Relaxed surfaces of TiTaN (P4/nmm)

Miller indices refer to the conventional cell with roughly a = 3.1 Å, c = 8.2 Å. A slab's termination, or an adsorbate's site, needn't be the most stable one. Unless it was free, the lattice is the bulk crystal's, which may come from another functional.

A (001) slab (2 N, 2 Ta and 2 Ti atoms), relaxed in r2SCAN:
6
Lattice="2.9543 0 0 0 2.9543 0 0 0 21.6223" pbc="T T F"
N 0.739 0.739 7.383
Ti 2.216 2.216 7.538
Ta 0.739 0.739 9.614
Ta 2.216 2.216 12.008
Ti 0.739 0.739 14.085
N 2.216 2.216 14.239

A (001) slab with H added as an adsorbate (1 H, 10 N, 10 Ta and 10 Ti atoms), relaxed in r2SCAN with the first 15 atoms held:
31
Lattice="2.9543 5.9086 0 -5.9086 2.9543 0 0 0 21.6223" pbc="T T F"
N -5.17 3.693 6.133
N -2.216 3.693 6.133
N 0.739 3.693 6.133
N -2.216 6.647 6.133
N 0.739 6.647 6.133
Ti -3.693 2.216 6.288
Ti -0.739 2.216 6.288
Ti -3.693 5.17 6.288
Ti -0.739 5.17 6.288
Ti 2.216 5.17 6.288
Ta -5.17 3.693 8.364
Ta -2.216 3.693 8.364
Ta 0.739 3.693 8.364
Ta -2.216 6.647 8.364
Ta 0.739 6.647 8.364
Ta -0.739 5.17 10.743
Ta -3.692 2.226 10.754
Ta -0.739 2.206 10.754
Ta -3.703 5.171 10.754
Ta 2.226 5.169 10.754
Ti -2.214 3.695 12.826
Ti 0.737 3.695 12.826
Ti -2.214 6.645 12.826
Ti 0.737 6.645 12.826
N -3.689 2.219 12.938
N -0.742 2.213 12.938
N -3.696 5.174 12.938
N 2.219 5.166 12.938
N -0.739 5.17 12.97
Ti -5.17 3.693 13.086
H -5.17 3.693 14.843

A (001) slab with H added as an adsorbate (1 H, 10 N, 10 Ta and 10 Ti atoms), relaxed in r2SCAN with the first 15 atoms held:
31
Lattice="2.9543 5.9086 0 -5.9086 2.9543 0 0 0 21.6223" pbc="T T F"
N -5.17 3.693 6.133
N -2.216 3.693 6.133
N 0.739 3.693 6.133
N -2.216 6.647 6.133
N 0.739 6.647 6.133
Ti -3.693 2.216 6.288
Ti -0.739 2.216 6.288
Ti -3.693 5.17 6.288
Ti -0.739 5.17 6.288
Ti 2.216 5.17 6.288
Ta -5.17 3.693 8.364
Ta -2.216 3.693 8.364
Ta 0.739 3.693 8.364
Ta -2.216 6.647 8.364
Ta 0.739 6.647 8.364
Ta -3.692 5.17 10.642
Ta -3.694 2.234 10.754
Ta -0.72 2.218 10.754
Ta -0.756 5.168 10.754
Ta 2.218 5.152 10.754
Ti -5.182 3.681 12.845
Ti -2.203 3.68 12.845
Ti 0.728 3.706 12.844
Ti 0.74 6.647 12.814
Ti -2.202 6.659 12.845
N -3.706 2.201 12.985
N -0.752 2.23 12.985
N -0.723 5.156 12.985
N 2.231 5.185 12.985
N -3.692 5.17 13.538
H -3.692 5.17 14.569

A (001) slab with OH added as an adsorbate (1 H, 10 N, 1 O, 10 Ta and 10 Ti atoms), relaxed in r2SCAN with the first 15 atoms held:
32
Lattice="2.9543 5.9086 0 -5.9086 2.9543 0 0 0 21.6223" pbc="T T F"
N -5.17 3.693 6.133
N -2.216 3.693 6.133
N 0.739 3.693 6.133
N -2.216 6.647 6.133
N 0.739 6.647 6.133
Ti -3.693 2.216 6.288
Ti -0.739 2.216 6.288
Ti -3.693 5.17 6.288
Ti -0.739 5.17 6.288
Ti 2.216 5.17 6.288
Ta -5.17 3.693 8.364
Ta -2.216 3.693 8.364
Ta 0.739 3.693 8.364
Ta -2.216 6.647 8.364
Ta 0.739 6.647 8.364
Ta -3.673 2.218 10.749
Ta -0.74 2.237 10.749
Ta -0.761 5.17 10.75
Ta 2.214 5.171 10.721
Ta -3.691 5.147 10.757
Ti -5.175 3.688 12.792
Ti 0.74 3.703 12.797
Ti 0.744 6.647 12.798
Ti -2.226 6.651 12.795
N -3.683 2.223 12.908
N -0.753 2.236 12.92
N -3.693 5.161 12.931
N -0.753 5.167 12.908
N 2.214 5.173 12.964
Ti -2.216 3.695 13.271
O -2.237 3.719 15.123
H -2.767 4.177 15.775

A (001) slab (10 N, 10 Ta and 10 Ti atoms), relaxed in r2SCAN with the first 15 atoms held:
30
Lattice="2.9543 5.9086 0 -5.9086 2.9543 0 0 0 21.6223" pbc="T T F"
N -5.17 3.693 6.133
N -2.216 3.693 6.133
N 0.739 3.693 6.133
N -2.216 6.647 6.133
N 0.739 6.647 6.133
Ti -3.693 2.216 6.288
Ti -0.739 2.216 6.288
Ti -3.693 5.17 6.288
Ti -0.739 5.17 6.288
Ti 2.216 5.17 6.288
Ta -5.17 3.693 8.364
Ta -2.216 3.693 8.364
Ta 0.739 3.693 8.364
Ta -2.216 6.647 8.364
Ta 0.739 6.647 8.364
Ta -3.692 2.215 10.756
Ta -0.738 2.216 10.756
Ta -3.693 5.17 10.756
Ta -0.739 5.17 10.756
Ta 2.216 5.17 10.756
Ti -5.169 3.692 12.828
Ti -2.215 3.693 12.829
Ti 0.739 3.692 12.828
Ti -2.215 6.647 12.827
Ti 0.739 6.647 12.828
N -3.692 2.215 12.986
N -0.738 2.216 12.987
N -3.693 5.17 12.987
N -0.739 5.17 12.987
N 2.216 5.17 12.986
